Relaxed point defects in Zr2GaN (P63/mmc)

Each is one defect in a periodic cell, named by the atoms that it adds and removes. Nearby atoms may have rearranged, and its site needn't be the most stable one. Unless it was free, the lattice is the bulk crystal's, which may come from another functional.

One N vacancy (Ga18N17Zr36), relaxed in r2SCAN:
71
Lattice="-9.7882 0 0 4.8941 -8.4768 0 0 0 13.9783" pbc="T T T"
N -3.252 -5.632 0
N 3.252 -5.632 0
N -4.894 -2.826 0.011
N -1.642 -2.844 0
N 1.642 -2.844 0
N -6.504 0 0
N -3.285 0 0
Zr -4.894 -4.732 1.248
Zr -6.545 -1.873 1.248
Zr -3.243 -1.873 1.248
Zr -3.229 -7.515 1.279
Zr 0 -7.532 1.27
Zr 3.229 -7.515 1.279
Zr -1.629 -4.711 1.27
Zr 1.629 -4.711 1.27
Zr 0 -1.923 1.279
Ga -4.894 -6.606 3.504
Ga -1.662 -6.611 3.491
Ga 1.662 -6.611 3.491
Ga -6.5 -3.753 3.491
Ga -3.288 -3.753 3.491
Ga 0 -3.732 3.491
Ga -4.894 -0.972 3.491
Ga -8.168 -0.936 3.504
Ga -1.62 -0.936 3.504
Zr -3.263 -7.535 5.725
Zr 0 -7.539 5.712
Zr 3.263 -7.535 5.725
Zr -4.894 -4.706 5.738
Zr -1.635 -4.707 5.712
Zr 1.635 -4.707 5.712
Zr -6.522 -1.886 5.738
Zr -3.266 -1.886 5.738
Zr 0 -1.884 5.725
N 0 -5.651 6.969
N -3.26 -5.647 6.989
N 3.26 -5.647 6.989
N -4.894 -2.826 7.009
N -1.634 -2.83 6.989
N 1.634 -2.83 6.989
N -6.52 0 6.989
N -3.268 0 6.989
N 0 0 6.989
Zr -1.628 -6.591 8.24
Zr 1.628 -6.591 8.24
Zr 0 -3.771 8.24
Zr -4.894 -6.593 8.254
Zr -6.529 -3.77 8.267
Zr -3.259 -3.77 8.267
Zr -8.157 -0.942 8.254
Zr -4.894 -0.937 8.267
Zr -1.632 -0.942 8.254
Ga -3.274 -7.541 10.475
Ga 0 -7.505 10.488
Ga 3.274 -7.541 10.475
Ga -4.894 -4.745 10.487
Ga -1.606 -4.724 10.488
Ga 1.606 -4.724 10.488
Ga -6.557 -1.866 10.487
Ga -3.232 -1.866 10.487
Ga 0 -1.871 10.475
Zr -4.894 -6.554 12.699
Zr -1.651 -6.604 12.73
Zr 1.651 -6.604 12.73
Zr -6.523 -3.766 12.709
Zr -3.265 -3.766 12.709
Zr 0 -3.745 12.73
Zr -8.123 -0.961 12.699
Zr -1.665 -0.961 12.699
Zr -4.894 -0.945 12.709
N 0 -5.651 13.967
